Relaxed structures from a DFT study of CH2CCHC adsorbed on Ni/Si-terminated NiSi(010) (axes b < a < c)

They can include metastable forms and reference structures, such as a clean host or a free molecule. Learned potentials proposed many of the starting structures, and made any amorphous part.

A slab (C4H3Ni40Si40), relaxed in rev-vdW-DF2 with the first 32 atoms held:
87
Lattice="11.2008 0 0 -5.6004 10.3126 0 0 0 22.5" pbc="T T F"
Ni 1.742 0.04 6
Ni 7.342 0.04 6
Si -0.473 0.931 6
Si 5.128 0.931 6
Ni 1.058 2.618 6
Ni 6.659 2.618 6
Si 3.273 3.509 6
Si 8.873 3.509 6
Ni 1.742 5.196 6
Ni 7.343 5.196 6
Si -0.473 6.087 6
Si 5.128 6.087 6
Ni 1.058 7.774 6
Ni 6.659 7.774 6
Si -2.328 8.666 6
Si 3.273 8.666 6
Si 2.328 1.647 7.682
Si 7.928 1.647 7.682
Ni -1.058 2.538 7.682
Ni 4.542 2.538 7.682
Si 0.473 4.225 7.682
Si 6.073 4.225 7.682
Ni -1.742 5.117 7.682
Ni 3.858 5.117 7.682
Si -3.273 6.803 7.682
Si 2.328 6.803 7.682
Ni -1.058 7.695 7.682
Ni 4.542 7.695 7.682
Si 0.473 9.382 7.682
Si 6.073 9.382 7.682
Ni -1.742 10.273 7.682
Ni 3.858 10.273 7.682
Ni 1.756 0.073 9.314
Ni 6.656 2.619 9.34
Si 5.155 6.058 9.342
Si -2.343 8.685 9.335
Si 3.24 8.698 9.319
Ni 7.333 0.062 9.373
Si 5.111 0.943 9.357
Si -0.485 0.962 9.359
Ni 1.05 2.633 9.386
Si 3.268 3.525 9.363
Si 8.885 3.495 9.374
Ni 1.749 5.205 9.365
Ni 7.357 5.186 9.368
Si -0.461 6.072 9.352
Ni 1.06 7.782 9.381
Ni 6.671 7.79 9.359
Ni 4.56 7.707 10.854
Ni 4.511 2.537 11.028
Si 0.443 4.226 11.037
Si 6.064 4.191 11.02
Si -3.252 6.794 11.022
Si 2.399 6.807 11.034
Ni -1.059 7.685 10.972
Si 0.431 9.401 11.029
Si -5.097 9.456 10.986
Ni -1.756 10.277 11.05
Si 2.309 1.595 11.07
Si 7.912 1.651 11.057
Ni -1.116 2.538 11.121
Ni -1.74 5.107 11.069
Ni 3.91 5.134 11.091
Ni 3.889 10.282 11.064
Ni 1.035 2.635 12.54
Ni 1.071 7.812 12.502
Ni 6.635 7.839 12.515
Ni 7.333 0.058 12.563
Ni 6.633 2.659 12.605
Si 3.165 3.481 12.648
Ni 1.738 5.232 12.551
Ni 7.245 5.269 12.572
Si -2.349 8.582 12.64
Si 3.227 8.637 12.625
Si -0.425 0.853 12.724
Si 5.208 0.904 12.682
Si 8.723 3.548 12.725
Si -0.391 6.093 12.686
Ni 1.81 0.02 12.775
Si 5.104 6.106 12.817
C 4.701 7.836 13.517
C -5.352 10.07 14.149
C 5.678 8.603 14.213
C 1.303 0.347 14.87
H 1.359 1.428 15.008
H 6.296 8.11 14.98
H -3.704 10.055 15.564

A slab (C4H3Ni40Si40), relaxed in rev-vdW-DF2 with the first 32 atoms held:
87
Lattice="11.2008 0 0 -5.6004 10.3126 0 0 0 22.5" pbc="T T F"
Ni 1.742 0.04 6
Ni 7.342 0.04 6
Si -0.473 0.931 6
Si 5.128 0.931 6
Ni 1.058 2.618 6
Ni 6.659 2.618 6
Si 3.273 3.509 6
Si 8.873 3.509 6
Ni 1.742 5.196 6
Ni 7.343 5.196 6
Si -0.473 6.087 6
Si 5.128 6.087 6
Ni 1.058 7.774 6
Ni 6.659 7.774 6
Si -2.328 8.666 6
Si 3.273 8.666 6
Si 2.328 1.647 7.682
Si 7.928 1.647 7.682
Ni -1.058 2.538 7.682
Ni 4.542 2.538 7.682
Si 0.473 4.225 7.682
Si 6.073 4.225 7.682
Ni -1.742 5.117 7.682
Ni 3.858 5.117 7.682
Si -3.273 6.803 7.682
Si 2.328 6.803 7.682
Ni -1.058 7.695 7.682
Ni 4.542 7.695 7.682
Si 0.473 9.382 7.682
Si 6.073 9.382 7.682
Ni -1.742 10.273 7.682
Ni 3.858 10.273 7.682
Ni 7.338 0.066 9.342
Si -0.436 0.951 9.313
Ni 1.079 2.633 9.343
Si 8.868 3.55 9.346
Si -0.444 6.051 9.341
Ni 1.057 7.781 9.345
Si -2.359 8.689 9.321
Si 3.24 8.661 9.333
Ni 1.755 0.06 9.365
Si 5.101 0.963 9.373
Ni 6.636 2.639 9.368
Si 3.302 3.496 9.398
Ni 1.761 5.196 9.371
Ni 7.33 5.205 9.372
Si 5.118 6.069 9.368
Ni 6.654 7.771 9.378
Ni -1.047 7.689 10.859
Ni 3.884 10.287 10.926
Si 7.977 1.676 10.98
Ni -1.06 2.559 10.972
Si 0.486 4.212 11.026
Si -3.218 6.783 11.035
Ni 4.511 7.677 10.992
Si 0.461 9.416 10.991
Si 6.021 9.39 11.003
Si 2.304 1.635 11.081
Si 6.022 4.196 11.054
Ni -1.675 5.133 11.099
Ni 3.829 5.113 11.087
Si 2.296 6.821 11.073
Ni -1.725 10.269 11.07
Ni 4.475 2.508 11.189
Ni 7.453 0.097 12.465
Ni 6.691 2.608 12.544
Ni 7.35 5.19 12.543
Ni 6.635 7.796 12.488
Ni 1.675 0.045 12.564
Ni 0.987 2.649 12.603
Ni 1.637 5.282 12.612
Ni 1.018 7.919 12.638
Si -2.429 8.614 12.597
Si 3.238 8.663 12.623
Si -0.468 0.891 12.656
Si 8.82 3.445 12.673
Si 3.091 3.534 12.734
Si 5.224 6.056 12.669
Si 5.27 0.796 12.765
Si -0.491 6.116 12.831
C -0.98 7.81 13.535
C -0.167 8.66 14.316
C -0.433 10.128 14.414
H 0.487 8.24 15.094
C 5.085 0.432 15.609
H 4.921 1.509 15.692
H -0.424 10.188 16.547

A slab (C4H3Ni40Si40), relaxed in rev-vdW-DF2 with the first 32 atoms held:
87
Lattice="11.2008 0 0 -5.6004 10.3126 0 0 0 22.5" pbc="T T F"
Ni 1.742 0.04 6
Ni 7.342 0.04 6
Si -0.473 0.931 6
Si 5.128 0.931 6
Ni 1.058 2.618 6
Ni 6.659 2.618 6
Si 3.273 3.509 6
Si 8.873 3.509 6
Ni 1.742 5.196 6
Ni 7.343 5.196 6
Si -0.473 6.087 6
Si 5.128 6.087 6
Ni 1.058 7.774 6
Ni 6.659 7.774 6
Si -2.328 8.666 6
Si 3.273 8.666 6
Si 2.328 1.647 7.682
Si 7.928 1.647 7.682
Ni -1.058 2.538 7.682
Ni 4.542 2.538 7.682
Si 0.473 4.225 7.682
Si 6.073 4.225 7.682
Ni -1.742 5.117 7.682
Ni 3.858 5.117 7.682
Si -3.273 6.803 7.682
Si 2.328 6.803 7.682
Ni -1.058 7.695 7.682
Ni 4.542 7.695 7.682
Si 0.473 9.382 7.682
Si 6.073 9.382 7.682
Ni -1.742 10.273 7.682
Ni 3.858 10.273 7.682
Ni 7.325 0.052 9.343
Si -0.467 0.974 9.348
Si 8.847 3.47 9.342
Ni 7.344 5.199 9.346
Si -0.436 6.114 9.318
Si 5.163 6.085 9.331
Ni 6.666 7.804 9.341
Si 3.241 8.685 9.315
Ni 1.766 0.056 9.37
Si 5.102 0.92 9.396
Ni 1.073 2.629 9.37
Ni 6.642 2.623 9.371
Si 3.287 3.489 9.37
Ni 1.749 5.188 9.377
Ni 1.048 7.799 9.364
Si -2.299 8.694 9.373
Ni -1.752 5.114 10.851
Ni 4.516 7.704 10.93
Si 7.909 1.633 11.029
Si 0.415 4.205 11.031
Ni 3.888 5.101 10.986
Si -3.262 6.84 10.993
Si 2.378 6.811 11.001
Si 6.021 9.406 10.982
Ni 3.858 10.296 10.978
Si 2.381 1.62 11.054
Ni 4.573 2.532 11.09
Ni -1.128 2.551 11.104
Si 6.101 4.242 11.072
Ni -1.076 7.689 11.072
Si 0.494 9.369 11.076
Ni -1.675 10.246 11.179
Ni 1.712 0.027 12.539
Ni 1.052 2.615 12.536
Ni 1.762 5.217 12.488
Ni 6.547 7.831 12.472
Ni 7.405 0.066 12.602
Ni 6.759 2.706 12.614
Ni 7.377 5.342 12.637
Si -0.377 6.033 12.594
Si 5.162 6.081 12.619
Ni 1.121 7.777 12.562
Si -0.414 0.868 12.67
Si 5.303 0.956 12.731
Si 3.178 3.479 12.673
Si 3.264 8.626 12.658
Si 8.885 3.542 12.828
Si -2.467 8.531 12.766
C -1.825 5.233 13.535
C -2.64 6.082 14.316
C -2.379 7.55 14.416
H 7.909 5.659 15.094
C -2.311 8.165 15.614
H -2.148 9.241 15.7
H -2.414 7.606 16.549

A slab (C4H3Ni40Si40), relaxed in rev-vdW-DF2 with the first 32 atoms held:
87
Lattice="11.2008 0 0 -5.6004 10.3126 0 0 0 22.5" pbc="T T F"
Ni 1.742 0.04 6
Ni 7.342 0.04 6
Si -0.473 0.931 6
Si 5.128 0.931 6
Ni 1.058 2.618 6
Ni 6.659 2.618 6
Si 3.273 3.509 6
Si 8.873 3.509 6
Ni 1.742 5.196 6
Ni 7.343 5.196 6
Si -0.473 6.087 6
Si 5.128 6.087 6
Ni 1.058 7.774 6
Ni 6.659 7.774 6
Si -2.328 8.666 6
Si 3.273 8.666 6
Si 2.328 1.647 7.682
Si 7.928 1.647 7.682
Ni -1.058 2.538 7.682
Ni 4.542 2.538 7.682
Si 0.473 4.225 7.682
Si 6.073 4.225 7.682
Ni -1.742 5.117 7.682
Ni 3.858 5.117 7.682
Si -3.273 6.803 7.682
Si 2.328 6.803 7.682
Ni -1.058 7.695 7.682
Ni 4.542 7.695 7.682
Si 0.473 9.382 7.682
Si 6.073 9.382 7.682
Ni -1.742 10.273 7.682
Ni 3.858 10.273 7.682
Si -0.462 0.92 9.346
Si 5.146 0.921 9.348
Ni 1.053 2.627 9.336
Si 3.25 3.524 9.321
Si 8.864 3.518 9.345
Ni 1.745 5.216 9.334
Si 5.123 6.101 9.344
Ni 6.658 7.782 9.346
Ni 1.739 0.052 9.403
Ni 7.35 0.052 9.37
Ni 6.675 2.626 9.39
Ni 7.346 5.207 9.356
Si -0.484 6.099 9.36
Ni 1.044 7.784 9.367
Si -2.331 8.663 9.366
Si 3.264 8.678 9.356
Ni 4.536 2.538 10.946
Si 2.341 1.711 11.047
Ni -1.054 2.525 10.984
Si 0.483 4.233 10.984
Si 6.024 4.256 11.005
Ni 3.846 5.121 11.008
Si -3.28 6.783 11.042
Si 2.324 6.78 11.041
Ni 4.517 7.693 11.018
Si 0.423 9.374 11.017
Si 6.056 9.351 11.042
Ni -1.747 10.282 11.046
Si 7.984 1.659 11.073
Ni -1.709 5.096 11.061
Ni -1.108 7.679 11.084
Ni 3.895 10.283 11.06
Ni 1.722 0.126 12.528
Ni 7.292 0.065 12.532
Ni 6.632 2.678 12.513
Ni 1.029 7.784 12.537
Ni 7.31 5.214 12.556
Ni 6.637 7.792 12.584
Si 3.14 8.642 12.614
Si 5.179 0.946 12.67
Ni 1.089 2.747 12.65
Si 3.347 3.457 12.69
Si 8.802 3.51 12.718
Ni 1.845 5.164 12.666
Si 5.188 6.046 12.678
Si -0.425 6.052 12.724
Si -2.473 8.681 12.684
Si -0.399 0.911 12.756
C 0.361 4.802 13.781
C -1.157 2.838 14.009
C 9.91 1.417 14.412
C 0.018 3.558 14.37
H 8.88 1.048 14.487
H 0.668 3.125 15.147
H 10.514 1.134 15.287

A slab (C4H3Ni40Si40), relaxed in rev-vdW-DF2 with the first 32 atoms held:
87
Lattice="11.2008 0 0 -5.6004 10.3126 0 0 0 22.5" pbc="T T F"
Ni 1.742 0.04 6
Ni 7.342 0.04 6
Si -0.473 0.931 6
Si 5.128 0.931 6
Ni 1.058 2.618 6
Ni 6.659 2.618 6
Si 3.273 3.509 6
Si 8.873 3.509 6
Ni 1.742 5.196 6
Ni 7.343 5.196 6
Si -0.473 6.087 6
Si 5.128 6.087 6
Ni 1.058 7.774 6
Ni 6.659 7.774 6
Si -2.328 8.666 6
Si 3.273 8.666 6
Si 2.328 1.647 7.682
Si 7.928 1.647 7.682
Ni -1.058 2.538 7.682
Ni 4.542 2.538 7.682
Si 0.473 4.225 7.682
Si 6.073 4.225 7.682
Ni -1.742 5.117 7.682
Ni 3.858 5.117 7.682
Si -3.273 6.803 7.682
Si 2.328 6.803 7.682
Ni -1.058 7.695 7.682
Ni 4.542 7.695 7.682
Si 0.473 9.382 7.682
Si 6.073 9.382 7.682
Ni -1.742 10.273 7.682
Ni 3.858 10.273 7.682
Ni 7.378 0.063 9.346
Si 5.142 0.959 9.334
Ni 1.764 5.162 9.322
Ni 6.606 7.786 9.334
Si -2.406 8.691 9.274
Ni 1.718 0.074 9.363
Si -0.506 0.96 9.396
Ni 1.062 2.645 9.398
Ni 6.686 2.637 9.37
Si 3.293 3.499 9.365
Si 8.902 3.533 9.393
Ni 7.346 5.185 9.391
Si -0.451 6.052 9.365
Si 5.134 6.073 9.356
Ni 1.059 7.783 9.382
Si 3.315 8.688 9.367
Ni -1.158 7.713 10.84
Si 2.465 6.729 10.853
Si -3.259 6.831 10.946
Si 0.403 9.455 10.927
Si 2.355 1.64 11.033
Ni 4.561 2.516 11.04
Si 6.031 9.377 11.021
Ni -1.733 10.269 11.013
Si 7.95 1.6 11.07
Ni -1.053 2.584 11.09
Si 6.109 4.211 11.114
Si 0.506 4.346 11.146
Ni 3.951 5.066 11.067
Ni -1.666 5.16 11.135
Ni 4.545 7.656 11.085
Ni 3.879 10.237 11.112
Ni 0.893 7.641 12.086
Ni 1.769 0.036 12.54
Ni 1.076 2.661 12.545
Ni 6.726 7.85 12.49
Ni 1.737 10.24 12.542
Ni 6.655 2.59 12.604
Si 3.192 3.446 12.633
Ni 7.444 5.309 12.569
Si 5.213 0.833 12.699
Si -0.344 0.914 12.666
Si 8.749 3.465 12.667
Ni 1.955 5.362 12.686
Si 2.976 8.284 12.746
Si 5.288 6.123 12.76
Si -2.339 8.607 12.751
Si -1.076 6.546 12.998
C 0.651 6.537 13.628
C 3.024 6.819 14.04
C 1.761 6.333 14.5
C 4.354 6.303 14.468
H 4.313 5.357 15.034
H 4.941 7.044 15.04
H 1.685 5.747 15.425
